Relaxed point defects in CaTa4O11 (P6322)

Each is one defect in a periodic cell, named by the atoms that it adds and removes. Nearby atoms may have rearranged, and its site needn't be the most stable one. Unless it was free, the lattice is the bulk crystal's, which may come from another functional.

One interstitial H atom (Ca14HO154Ta56, charge +1), loosely relaxed in r2SCAN:
225
Lattice="-6.2216 0 12.2868 -9.3324 -5.388 -12.2868 -3.1108 -16.1641 0" pbc="T T T"
O -10.92 -19.497 -10.378
O -11.856 -15.866 -10.376
O -11.437 -13.107 -10.371
O -10.928 -8.728 -10.377
Ca -12.422 -17.946 -9.261
Ta -12.442 -14.361 -9.226
Ca -9.338 -12.567 -9.218
Ta -9.336 -8.978 -9.22
O -13.917 -19.564 -8.13
O -10.347 -18.489 -8.061
O -13.027 -15.887 -8.068
O -10.858 -14.125 -8.056
O -9.92 -10.479 -8.062
O -7.745 -8.729 -8.061
O -10.35 -7.722 -8.064
O -6.815 -5.083 -8.063
O -12.439 -17.971 -6.557
O -9.337 -12.568 -6.567
O -12.453 -7.186 -6.571
O -6.233 -7.171 -6.564
Ta -13.604 -19.598 -6.279
Ta -13.31 -16.164 -6.166
Ta -10.461 -7.322 -6.15
O -10.899 -5.381 -6.166
Ta -7.127 -5.379 -6.151
Ta -10.439 -18.09 -6.146
O -14.743 -17.578 -6.136
O -8.569 -17.484 -6.139
O -10.885 -16.163 -6.139
O -8.576 -14.835 -6.139
Ta -10.452 -14.223 -6.142
Ta -13.558 -12.704 -6.144
Ta -7.345 -12.697 -6.135
O -11.677 -12.111 -6.144
Ta -10.215 -10.771 -6.149
O -7.761 -10.769 -6.139
O -11.683 -9.45 -6.146
Ta -7.345 -8.833 -6.146
O -8.583 -6.716 -6.149
O -8.609 -4.075 -6.144
O -12.45 -14.378 -5.704
O -9.341 -8.976 -5.726
O -6.232 -3.592 -5.727
O -10.877 -18.213 -4.231
O -13.065 -16.519 -4.23
O -6.806 -16.453 -4.229
O -10.353 -13.819 -4.227
O -13.963 -12.823 -4.231
O -7.749 -12.814 -4.226
O -9.925 -11.062 -4.231
O -13.454 -8.441 -4.231
O -7.242 -8.431 -4.23
O -10.852 -7.413 -4.232
O -4.64 -7.428 -4.234
O -13.043 -5.679 -4.221
O -6.835 -5.67 -4.229
O -4.126 -3.051 -4.232
O -13.359 -19.496 -4.115
H -9.7 -4.11 -3.914
Ca -6.227 -14.365 -3.077
Ca -12.449 -14.332 -3.08
Ta -9.344 -12.558 -3.074
Ca -9.338 -8.976 -3.076
Ta -12.451 -7.19 -3.071
Ta -6.229 -7.177 -3.075
Ca -6.205 -3.591 -3.071
Ta -3.112 -1.796 -3.075
Ca -15.622 -19.773 -3.038
Ta -12.378 -17.856 -2.986
O -14.027 -18.17 -1.956
O -11.422 -19.224 -1.918
O -5.635 -16.452 -1.924
O -11.78 -16.41 -1.918
O -14.538 -13.826 -1.917
O -8.336 -13.833 -1.926
O -10.935 -12.813 -1.914
O -4.718 -12.808 -1.917
O -14.971 -11.07 -1.918
O -8.754 -11.064 -1.917
O -11.437 -8.441 -1.919
O -5.222 -8.436 -1.919
O -14.04 -7.425 -1.918
O -7.823 -7.419 -1.918
O -11.852 -5.678 -1.925
O -5.641 -5.673 -1.921
O -2.104 -3.051 -1.919
O -4.706 -2.037 -1.918
O -15.557 -19.748 -0.45
O -12.438 -14.37 -0.413
O -6.224 -14.363 -0.425
O -15.556 -8.977 -0.424
O -9.338 -8.973 -0.421
O -3.112 -8.977 -0.424
O -6.222 -3.586 -0.418
Ta -17.554 -19.619 -0.002
Ta -14.434 -18.1 -0.011
O -16.317 -17.488 -0.015
O -10.1 -17.481 0.011
O -14.009 -16.163 -0.005
O -7.8 -16.156 -0.007
Ta -5.344 -16.164 -0.013
O -16.319 -14.835 -0.003
O -10.097 -14.831 0.019
O -3.883 -14.83 0.011
Ta -14.438 -14.228 -0.001
Ta -8.218 -14.224 -0.023
Ta -11.331 -12.701 0.004
Ta -5.11 -12.701 -0.001
O -13.213 -12.103 -0.002
O -6.995 -12.103 -0.004
Ta -14.679 -10.774 -0.002
O -10.912 -10.771 0.004
Ta -8.459 -10.77 0
O -4.694 -10.771 0.001
Ta -2.23 -10.772 -0.007
O -13.214 -9.444 -0.001
O -6.994 -9.441 0
Ta -11.333 -8.84 0.001
Ta -5.109 -8.838 -0.005
Ta -14.441 -7.32 0
Ta -8.22 -7.321 0.001
Ta -1.997 -7.318 -0.005
O -10.101 -6.704 -0.003
O -3.879 -6.713 -0.004
O -14.017 -5.382 -0.003
Ta -11.568 -5.384 -0.007
O -7.805 -5.384 0.003
Ta -5.342 -5.385 -0.002
O -1.578 -5.387 -0.004
O -3.88 -4.056 -0.002
O -10.108 -4.04 -0.017
Ta -8.213 -3.46 0.013
Ta -1.998 -3.455 -0.004
Ta -5.105 -1.929 0.001
O -0.766 -1.32 -0.005
Ta -11.556 -16.148 0.063
O -12.44 -17.954 0.408
O -15.557 -12.572 0.418
O -9.335 -12.568 0.415
O -3.114 -12.566 0.423
O -12.446 -7.178 0.416
O -6.226 -7.18 0.415
O -3.112 -1.793 0.412
O -14.545 -18.489 1.9
O -11.84 -15.872 1.945
O -5.661 -15.877 1.905
O -14.035 -14.121 1.916
O -7.843 -14.121 1.915
O -11.437 -13.107 1.92
O -5.23 -13.103 1.917
O -14.974 -10.481 1.913
O -8.755 -10.48 1.916
O -10.93 -8.727 1.914
O -4.705 -8.726 1.912
O -14.546 -7.719 1.913
O -8.325 -7.72 1.917
O -11.858 -5.082 1.91
O -5.642 -5.092 1.912
O -7.823 -3.342 1.919
O -5.214 -2.333 1.915
Ta -6.269 -14.375 3.026
Ta -15.552 -19.75 3.067
Ca -12.448 -17.961 3.087
Ta -12.454 -14.345 3.089
Ca -9.34 -12.56 3.078
Ta -9.337 -8.974 3.071
Ca -12.447 -7.178 3.07
Ca -6.225 -7.185 3.073
Ta -6.22 -3.593 3.073
Ca -3.114 -1.799 3.069
O -13.034 -15.86 4.229
O -6.803 -15.852 4.231
O -10.854 -14.111 4.232
O -13.459 -13.095 4.229
O -7.208 -13.113 4.234
O -9.919 -10.481 4.229
O -7.743 -8.738 4.229
O -10.349 -7.719 4.227
O -4.123 -7.736 4.233
O -6.802 -5.098 4.229
O -10.855 -3.336 4.225
O -4.629 -3.35 4.224
O -7.232 -2.335 4.227
O -12.446 -17.955 5.722
O -9.336 -12.568 5.72
O -6.221 -7.197 5.728
Ta -13.321 -16.157 6.145
O -10.866 -16.158 6.141
Ta -7.096 -16.166 6.149
O -8.549 -14.817 6.147
Ta -10.45 -14.228 6.146
O -11.685 -12.099 6.144
Ta -10.227 -10.771 6.139
O -7.729 -10.793 6.148
O -5.459 -9.488 6.135
O -11.684 -9.439 6.14
Ta -7.338 -8.852 6.143
Ta -10.453 -7.315 6.141
O -8.568 -6.718 6.143
O -10.863 -5.385 6.141
Ta -7.107 -5.392 6.141
O -4.648 -5.391 6.141
O -8.567 -4.059 6.139
Ta -10.448 -3.459 6.142
Ta -4.233 -3.456 6.141
Ta -7.338 -1.93 6.14
O -5.456 -1.321 6.14
Ta -7.35 -12.72 6.154
O -12.448 -14.361 6.563
O -6.203 -14.365 6.602
O -9.332 -8.985 6.557
O -6.225 -3.592 6.561
O -10.351 -13.823 8.057
O -7.75 -12.823 8.067
O -9.923 -11.064 8.055
O -7.232 -8.444 8.056
O -6.805 -5.682 8.056
O -7.744 -2.045 8.053
Ta -9.351 -12.562 9.215
Ca -9.34 -8.972 9.21
Ta -6.226 -7.182 9.214
Ca -6.225 -3.593 9.214
O -8.348 -13.83 10.372
O -8.754 -11.064 10.368
O -7.818 -7.429 10.367

One interstitial Ag atom (AgCa6O66Ta24, charge +1), loosely relaxed in r2SCAN:
97
Lattice="9.3324 5.388 0 0 10.7761 0 0 0 12.2868" pbc="T T T"
O 4.659 5.382 -0.001
O 7.766 10.774 0
O 5.446 12.107 -0.001
O 0.009 3.597 0.436
O 6.213 3.593 0.436
O 3.111 8.967 0.438
O 1.42 1.927 1.949
O 4.07 3.046 1.906
O 0.607 5.727 1.908
O 6.953 5.65 1.949
O 4.657 7.384 1.907
O 7.237 8.439 1.912
O 3.692 11.062 1.913
O 7.734 12.82 1.913
O 0.958 8.581 1.95
Ag 0.002 10.776 2.56
Ta 6.228 7.181 3.068
Ca 3.147 8.956 3.07
Ca 9.329 9.018 3.071
Ta 3.105 12.564 3.069
Ta 9.328 12.577 3.067
Ca 6.188 14.339 3.071
O 2.099 3.06 4.204
O 5.634 5.673 4.204
O 1.602 7.425 4.203
O 7.869 7.383 4.197
O 5.253 8.441 4.215
O 2.465 11.045 4.201
O 8.726 11.101 4.216
O 4.685 12.778 4.215
O 8.333 13.892 4.201
O 3.12 8.976 5.697
O 9.329 8.987 5.698
O 6.215 14.356 5.698
O 0.76 1.324 6.138
Ta 1.996 3.461 6.128
O 3.882 4.047 6.124
O 1.575 5.39 6.126
Ta 5.345 5.384 6.129
O 7.79 5.384 6.138
O 3.882 6.712 6.125
Ta 1.999 7.321 6.125
Ta 8.22 7.326 6.133
Ta 5.111 8.844 6.138
O 0.771 9.445 6.137
O 6.996 9.438 6.128
Ta 2.23 10.769 6.138
O 4.683 10.772 6.131
Ta 8.452 10.781 6.138
O 6.985 12.102 6.132
Ta 5.1 12.707 6.137
Ta 8.214 14.236 6.136
O 0.002 7.187 6.545
O 6.227 7.177 6.547
O 3.103 12.566 6.547
O 1.591 3.357 8.044
O 5.632 5.083 8.045
O 2.112 7.722 8.043
O 8.324 7.729 8.049
O 4.723 8.738 8.053
O 2.534 10.476 8.05
O 8.739 10.493 8.052
O 5.206 13.095 8.052
O 7.81 14.119 8.051
Ca 0 7.19 9.196
Ca 6.232 7.178 9.196
Ta 3.125 8.974 9.196
Ta 9.328 8.99 9.195
Ca 3.104 12.564 9.198
Ta 6.213 14.356 9.197
O 1.003 2.329 10.355
O 4.621 3.345 10.365
O 0.589 5.1 10.365
O 6.806 5.088 10.357
O 4.121 7.707 10.362
O 1.519 8.735 10.356
O 7.747 8.738 10.369
O 3.692 10.469 10.371
O 7.222 13.108 10.37
O 0 7.191 11.876
O 6.228 7.178 11.873
O 3.105 12.565 11.872
Ta 1.115 1.945 12.251
Ta 4.225 3.446 12.272
O 2.337 4.048 12.285
Ta 0.873 5.388 12.272
Ta 7.086 5.376 12.255
O 2.338 6.725 12.283
O 8.565 6.723 12.263
Ta 4.229 7.316 12.27
Ta 1.13 8.832 12.251
Ta 7.342 8.838 12.281
O 5.455 9.438 12.283
O 1.538 10.77 12.265
Ta 3.989 10.766 12.283
Ta 7.33 12.703 12.28
O 8.565 14.839 12.261

One interstitial Ag atom (AgCa6O66Ta24, charge +3), loosely relaxed in r2SCAN:
97
Lattice="9.3324 5.388 0 0 10.7761 0 0 0 12.2868" pbc="T T T"
Ta 4.205 3.518 0.038
O 2.381 4.153 0.025
Ta 0.889 5.375 0.008
O 4.675 5.431 0.011
Ta 7.091 5.384 0.008
O 2.319 6.808 0.024
Ta 4.267 7.35 0.021
Ta 1.161 8.763 0
O 1.655 10.729 0.014
O 8.524 14.694 0.008
O 5.481 12.036 0.208
O 0 3.549 0.393
O 6.217 3.589 0.43
O 3.108 8.991 0.545
O 1.505 1.982 1.922
O 4.078 3.077 1.948
O 0.514 5.692 1.9
O 6.84 5.729 1.92
O 4.642 7.444 1.934
O 0.884 8.415 1.918
O 7.228 8.532 1.903
O 3.895 11.049 2.03
O 7.521 12.689 2.036
Ag 5.732 11.747 2.256
Ta 2.963 1.899 3.136
Ta 0.01 7.164 3.141
Ta 6.25 7.247 3.07
Ca 3.108 8.917 3.137
Ca 9.295 9.007 3.075
Ca 6.28 3.806 3.174
O 4.886 12.645 4.08
O 2.132 3.171 4.232
O 5.628 5.766 4.234
O 1.589 7.372 4.222
O 7.838 7.452 4.232
O 5.252 8.519 4.212
O 8.714 11.04 4.246
O 2.476 11.114 4.188
O 8.333 13.841 4.234
O 6.183 3.592 5.673
O 3.109 9.014 5.667
O 0.047 3.573 5.761
O 3.878 4.14 6.121
Ta 5.361 5.433 6.138
O 3.899 6.798 6.142
Ta 5.115 8.842 6.142
O 0.781 9.366 6.149
Ta 2.199 10.781 6.142
Ta 5.131 12.677 6.148
O 0.702 1.211 6.158
Ta 2.035 3.559 6.212
O 1.57 5.445 6.177
O 7.733 5.364 6.155
Ta 8.227 7.307 6.154
Ta 1.984 7.388 6.163
O 7.008 9.454 6.162
O 4.728 10.777 6.156
Ta 8.473 10.751 6.176
O 7.018 12.141 6.172
Ta 8.183 14.203 6.166
O 3.109 1.819 6.436
O 6.239 7.202 6.597
O 9.324 12.565 6.61
O 2.536 10.499 8.04
O 5.175 13.121 8.026
O 1.647 3.358 8.083
O 5.579 5.107 8.077
O 2.121 7.712 8.084
O 8.354 7.716 8.073
O 4.712 8.757 8.064
O 8.768 10.463 8.086
O 7.777 14.13 8.094
Ca 3.12 1.809 9.197
Ta 0.004 3.581 9.229
Ta 6.165 3.636 9.19
Ca 0.012 7.16 9.188
Ca 6.237 7.202 9.216
Ta 3.122 8.969 9.182
O 3.747 10.527 10.342
O 1.047 2.303 10.375
O 4.631 3.304 10.422
O 0.598 5.071 10.39
O 6.805 5.065 10.385
O 4.12 7.774 10.402
O 7.757 8.738 10.391
O 1.541 8.781 10.383
O 7.124 13.012 10.353
O 0.021 7.164 11.801
O 6.28 7.209 11.898
O 3.127 1.808 11.957
Ta 1.079 1.88 12.25
Ta 3.858 10.731 12.204
Ta 7.428 12.825 12.181
O 8.661 6.526 12.262
Ta 7.301 8.955 12.274
O 5.391 9.443 12.273
O 7.754 10.836 12.283

One interstitial Ag atom (AgCa6O66Ta24, charge -1), loosely relaxed in r2SCAN:
97
Lattice="9.3324 5.388 0 0 10.7761 0 0 0 12.2868" pbc="T T T"
O 2.353 4.081 0.001
O 4.66 5.381 0.009
Ta 7.338 8.841 0.004
O 7.766 10.776 0.008
O 5.444 12.105 0.005
O 0.009 3.594 0.432
O 6.209 3.588 0.429
O 3.12 8.969 0.433
O 1.439 1.969 1.945
O 4.079 3.056 1.914
O 0.617 5.731 1.909
O 4.659 7.398 1.909
O 7.251 8.445 1.921
O 3.697 11.053 1.928
O 7.725 12.82 1.923
O 6.951 5.642 1.956
O 0.988 8.576 1.96
Ag 9.23 16.08 3.023
Ca 0.004 3.632 3.071
Ta 6.23 7.175 3.07
Ca 3.149 8.96 3.068
Ta 3.099 12.559 3.067
Ta 9.328 12.58 3.064
Ca 6.172 14.337 3.066
O 2.088 3.057 4.212
O 5.634 5.667 4.202
O 1.602 7.432 4.214
O 7.907 7.354 4.183
O 5.275 8.451 4.22
O 2.413 11.04 4.185
O 8.738 11.106 4.224
O 4.682 12.791 4.218
O 8.354 13.958 4.179
O 0.001 3.596 5.697
O 3.12 8.981 5.703
O 6.212 14.352 5.701
Ta 2.005 3.463 6.135
O 3.879 4.056 6.127
O 1.586 5.391 6.138
Ta 5.354 5.383 6.135
O 7.778 5.381 6.137
O 3.891 6.72 6.125
Ta 2.001 7.32 6.129
Ta 8.216 7.323 6.144
Ta 5.101 8.834 6.148
O 0.763 9.444 6.146
O 7 9.441 6.141
Ta 2.211 10.765 6.142
O 4.702 10.77 6.12
Ta 8.455 10.769 6.146
O 6.997 12.117 6.128
Ta 5.1 12.697 6.145
Ta 8.198 14.214 6.148
O 0.748 1.318 6.158
O 0.004 7.186 6.542
O 6.227 7.178 6.546
O 3.101 12.561 6.536
O 1.599 3.354 8.046
O 5.201 13.099 8.049
O 5.621 5.087 8.051
O 2.118 7.716 8.052
O 8.32 7.725 8.067
O 4.74 8.744 8.065
O 2.542 10.48 8.054
O 8.758 10.497 8.056
O 7.822 14.132 8.064
Ta 0.002 3.587 9.211
Ta 6.219 3.59 9.21
Ca 0.001 7.19 9.209
Ca 6.23 7.181 9.205
Ta 3.113 8.978 9.206
Ca 3.106 12.564 9.211
O 1.02 2.345 10.366
O 4.606 3.344 10.362
O 0.592 5.121 10.356
O 6.807 5.097 10.355
O 4.137 7.715 10.366
O 1.517 8.741 10.354
O 7.744 8.747 10.371
O 3.707 10.483 10.373
O 7.214 13.094 10.367
O 3.1 1.79 11.883
O -0.001 7.184 11.879
O 6.233 7.178 11.886
Ta 1.098 1.905 12.277
Ta 4.219 3.441 12.275
Ta 0.872 5.376 12.272
Ta 7.085 5.369 12.271
O 2.339 6.732 12.279
O 8.569 6.708 12.262
Ta 4.225 7.308 12.273
Ta 1.126 8.819 12.274
O 5.464 9.451 12.285
O 1.54 10.759 12.281
Ta 3.989 10.768 12.284
Ta 7.332 12.702 12.284
O 8.564 14.829 12.27

One interstitial Ag atom (AgCa6O66Ta24, charge +2, atomic moments summing to 0.9 μB), loosely relaxed in r2SCAN:
97
Lattice="9.3324 5.388 0 0 10.7761 0 0 0 12.2868" pbc="T T T"
O 2.315 3.925 -0.001
O 4.745 5.33 0.001
Ta 7.341 8.84 0.011
O 5.491 9.485 0.01
O 5.439 12.147 0
Ta 7.367 12.693 -0.001
O 8.546 6.722 0.082
O 0.01 3.587 0.442
O 3.1 8.933 0.384
O 6.228 14.348 0.464
O 4.058 3.017 1.909
O 0.616 5.715 1.911
O 4.632 7.37 1.898
O 7.218 8.422 1.926
O 0.997 8.521 1.902
O 3.669 11.047 1.898
O 7.748 12.818 1.913
O 1.401 1.911 1.98
O 6.951 5.624 1.981
Ag 8.969 6.154 2.291
Ca 0.032 3.742 3.128
Ta 0.018 7.221 3.059
Ta 6.134 7.23 3.108
Ca 3.1 8.973 3.067
Ta 3.131 12.54 3.1
Ca 6.206 14.312 3.094
O 7.902 7.332 4.146
O 2.119 3.048 4.211
O 5.608 5.688 4.198
O 1.61 7.438 4.215
O 5.23 8.481 4.222
O 2.496 11.034 4.223
O 8.739 11.12 4.216
O 4.709 12.754 4.215
O 8.348 13.886 4.199
O 3.132 8.962 5.734
O 9.322 8.981 5.671
O 6.225 14.363 5.682
O 0.781 1.35 6.145
Ta 1.985 3.43 6.138
O 3.891 4.005 6.132
O 1.554 5.367 6.131
Ta 5.334 5.373 6.134
O 7.809 5.388 6.132
O 3.859 6.657 6.141
Ta 2.008 7.298 6.136
Ta 8.223 7.316 6.129
O 7.004 9.442 6.11
O 0.772 9.458 6.143
Ta 8.463 10.791 6.125
O 6.994 12.112 6.129
Ta 5.107 12.721 6.143
Ta 8.228 14.238 6.128
Ta 5.121 8.875 6.181
Ta 2.237 10.758 6.154
O 4.694 10.783 6.155
O 6.221 7.178 6.515
O 0.011 7.188 6.552
O 3.112 12.553 6.575
O 5.64 5.076 8.041
O 8.309 7.729 8.032
O 7.823 14.117 8.045
O 1.581 3.352 8.061
O 2.114 7.71 8.053
O 4.733 8.736 8.069
O 2.536 10.46 8.064
O 8.722 10.488 8.055
O 5.228 13.077 8.063
Ca 0.013 7.184 9.203
Ca 6.23 7.178 9.184
Ta 3.109 8.962 9.214
Ta 9.306 9 9.177
Ca 3.119 12.542 9.183
Ta 6.231 14.336 9.178
O 0.963 2.266 10.332
O 6.839 5.099 10.332
O 4.643 3.349 10.362
O 0.587 5.068 10.375
O 4.129 7.682 10.359
O 1.52 8.729 10.375
O 7.757 8.697 10.391
O 3.702 10.451 10.376
O 7.243 13.123 10.38
O 3.129 12.53 11.829
O 0.044 7.194 11.895
O 6.215 7.18 11.887
Ta 1.181 2.019 12.192
Ta 6.99 5.352 12.208
Ta 4.198 7.263 12.25
Ta 4.267 3.367 12.27
Ta 0.881 5.373 12.282
O 2.424 6.543 12.262
Ta 1.077 8.928 12.263
Ta 4.015 10.735 12.284
O 1.508 10.818 12.279
O 7.777 10.776 12.286
O 8.526 14.855 12.264

One interstitial Ag atom (AgCa14O154Ta56, atomic moments summing to 0.8 μB), relaxed in r2SCAN:
225
Lattice="-6.2216 0 12.2868 -9.3324 -5.388 -12.2868 -3.1108 -16.1641 0" pbc="T T T"
O -11.861 -15.865 -10.368
O -11.436 -13.102 -10.366
O -10.936 -8.738 -10.361
O -11.002 -19.591 -10.336
Ag -9.426 -5.461 -9.26
Ca -12.448 -17.928 -9.212
Ta -12.446 -14.36 -9.213
Ca -9.333 -12.564 -9.213
Ta -9.337 -8.979 -9.215
O -13.888 -19.596 -8.095
O -10.351 -18.498 -8.067
O -13.029 -15.865 -8.058
O -10.85 -14.116 -8.06
O -9.939 -10.452 -8.055
O -7.74 -8.742 -8.067
O -10.314 -7.615 -8.098
O -6.914 -5.122 -8.094
O -12.45 -17.961 -6.571
O -9.336 -12.565 -6.572
O -12.45 -7.193 -6.579
O -6.225 -7.187 -6.575
O -11.679 -9.439 -6.15
Ta -13.565 -19.614 -6.134
Ta -10.455 -18.094 -6.146
O -8.574 -17.497 -6.148
Ta -13.324 -16.163 -6.142
O -10.873 -16.163 -6.145
O -8.572 -14.837 -6.144
Ta -10.452 -14.228 -6.146
Ta -13.563 -12.708 -6.141
Ta -7.338 -12.709 -6.146
O -11.68 -12.1 -6.14
Ta -10.216 -10.775 -6.136
O -7.76 -10.777 -6.144
Ta -7.34 -8.845 -6.146
Ta -10.467 -7.324 -6.133
O -8.571 -6.718 -6.138
O -10.879 -5.394 -6.135
Ta -7.11 -5.396 -6.134
O -8.578 -4.071 -6.131
O -12.445 -14.366 -5.722
O -9.338 -8.976 -5.735
O -6.234 -3.597 -5.736
O -13.455 -19.23 -4.217
O -10.857 -18.211 -4.233
O -13.03 -16.457 -4.228
O -6.817 -16.465 -4.23
O -10.346 -13.824 -4.229
O -13.964 -12.823 -4.224
O -7.744 -12.822 -4.23
O -9.92 -11.064 -4.223
O -13.459 -8.446 -4.229
O -7.238 -8.444 -4.23
O -10.852 -7.427 -4.221
O -4.635 -7.437 -4.229
O -13.039 -5.681 -4.229
O -6.815 -5.685 -4.223
O -4.138 -3.066 -4.225
Ca -15.559 -19.765 -3.071
Ta -12.449 -17.964 -3.07
Ca -12.446 -14.371 -3.069
Ca -6.22 -14.376 -3.079
Ta -9.333 -12.575 -3.071
Ca -9.338 -8.979 -3.066
Ta -12.454 -7.182 -3.07
Ta -6.228 -7.191 -3.067
Ca -6.236 -3.596 -3.068
Ta -3.119 -1.804 -3.075
O -11.445 -19.224 -1.914
O -14.051 -18.206 -1.915
O -11.865 -16.46 -1.913
O -5.63 -16.464 -1.928
O -14.547 -13.827 -1.911
O -8.32 -13.84 -1.92
O -10.924 -12.823 -1.912
O -4.709 -12.823 -1.913
O -14.969 -11.062 -1.917
O -8.747 -11.075 -1.914
O -11.44 -8.447 -1.911
O -5.216 -8.45 -1.916
O -14.052 -7.42 -1.924
O -7.822 -7.435 -1.916
O -11.863 -5.681 -1.911
O -5.641 -5.685 -1.917
O -2.11 -3.063 -1.912
O -4.711 -2.048 -1.912
O -15.563 -19.759 -0.408
O -12.446 -14.37 -0.415
O -6.22 -14.377 -0.407
O -15.558 -8.981 -0.406
O -9.333 -8.986 -0.418
O -3.114 -8.979 -0.419
O -6.231 -3.598 -0.419
Ta -17.561 -19.624 -0.009
Ta -14.445 -18.1 -0.003
O -16.328 -17.493 0.01
O -10.105 -17.495 0
O -14.027 -16.165 0.005
Ta -11.571 -16.169 0.003
O -7.791 -16.172 0.009
Ta -5.357 -16.182 -0.012
O -16.325 -14.833 0.002
O -10.1 -14.842 0.001
O -3.88 -14.842 -0.008
Ta -14.442 -14.234 0.005
Ta -8.219 -14.239 -0.006
Ta -11.327 -12.714 0.004
Ta -5.107 -12.714 0.005
O -13.209 -12.1 0
O -6.988 -12.11 0
Ta -14.676 -10.78 -0.004
O -10.909 -10.781 0.002
Ta -8.453 -10.782 0.003
O -4.686 -10.78 0.004
Ta -2.238 -10.776 0.003
O -6.989 -9.455 0.001
O -13.218 -9.44 0.013
Ta -11.328 -8.848 0
Ta -5.109 -8.847 0.002
Ta -14.436 -7.332 -0.008
Ta -8.221 -7.326 0.003
Ta -2 -7.321 0.003
O -10.106 -6.721 0.003
O -3.88 -6.715 -0.002
O -14.024 -5.392 -0.007
Ta -11.573 -5.395 0.004
O -7.806 -5.393 -0.001
Ta -5.35 -5.393 0.001
O -1.58 -5.387 0.005
O -10.112 -4.063 0.004
O -3.885 -4.06 0.005
Ta -8.228 -3.463 0.001
Ta -2.003 -3.458 0.004
Ta -5.117 -1.942 0.003
O -0.776 -1.331 -0.008
O -12.456 -17.965 0.428
O -15.556 -12.567 0.429
O -9.329 -12.582 0.428
O -3.111 -12.573 0.428
O -12.449 -7.192 0.432
O -6.226 -7.189 0.418
O -3.122 -1.8 0.435
O -14.586 -18.506 1.918
O -11.865 -15.876 1.919
O -7.798 -14.157 1.913
O -14.04 -14.116 1.918
O -11.432 -13.113 1.918
O -5.213 -13.113 1.923
O -14.957 -10.454 1.916
O -8.743 -10.495 1.92
O -10.922 -8.741 1.917
O -4.708 -8.732 1.918
O -8.321 -7.729 1.918
O -11.864 -5.103 1.929
O -5.648 -5.102 1.916
O -7.833 -3.354 1.92
O -5.226 -2.343 1.918
O -5.518 -15.905 1.958
O -14.59 -7.609 1.962
Ta -15.566 -19.764 3.074
Ca -12.459 -17.967 3.073
Ta -12.445 -14.372 3.072
Ta -6.221 -14.376 3.074
Ca -9.325 -12.584 3.073
Ta -9.327 -8.988 3.072
Ca -12.414 -7.206 3.072
Ca -6.226 -7.187 3.075
Ta -6.241 -3.602 3.073
Ca -3.161 -1.825 3.075
O -13.035 -15.874 4.226
O -6.814 -15.878 4.214
O -10.85 -14.128 4.225
O -13.455 -13.109 4.227
O -7.196 -13.112 4.227
O -9.914 -10.491 4.227
O -7.735 -8.741 4.231
O -10.337 -7.73 4.228
O -4.124 -7.717 4.23
O -6.818 -5.105 4.231
O -10.876 -3.38 4.227
O -4.644 -3.359 4.227
O -7.244 -2.338 4.225
O -12.456 -17.968 5.714
O -9.33 -12.577 5.714
O -6.226 -7.187 5.729
Ta -13.328 -16.166 6.141
O -10.878 -16.169 6.146
Ta -7.103 -16.17 6.141
O -8.569 -14.843 6.138
Ta -10.45 -14.236 6.141
Ta -7.341 -12.711 6.149
O -11.677 -12.108 6.143
O -5.452 -12.114 6.135
Ta -10.213 -10.78 6.141
O -7.755 -10.781 6.148
O -11.68 -9.452 6.141
O -5.459 -9.453 6.149
Ta -7.341 -8.845 6.148
Ta -10.452 -7.327 6.143
O -10.881 -5.394 6.134
Ta -7.11 -5.391 6.147
O -8.579 -4.07 6.145
Ta -10.458 -3.459 6.149
Ta -4.239 -3.456 6.145
Ta -7.344 -1.934 6.14
O -5.46 -1.337 6.14
O -8.572 -6.722 6.151
O -4.649 -5.39 6.151
O -12.448 -14.371 6.563
O -6.225 -14.37 6.554
O -9.335 -8.986 6.566
O -6.233 -3.596 6.564
O -10.344 -13.831 8.058
O -7.739 -12.825 8.061
O -9.918 -11.071 8.058
O -7.235 -8.444 8.065
O -6.812 -5.682 8.064
O -7.753 -2.055 8.055
Ta -9.339 -12.574 9.215
Ca -9.336 -8.981 9.218
Ta -6.225 -7.185 9.217
Ca -6.228 -3.588 9.211
O -8.327 -13.837 10.366
O -8.748 -11.071 10.373
O -7.817 -7.425 10.374
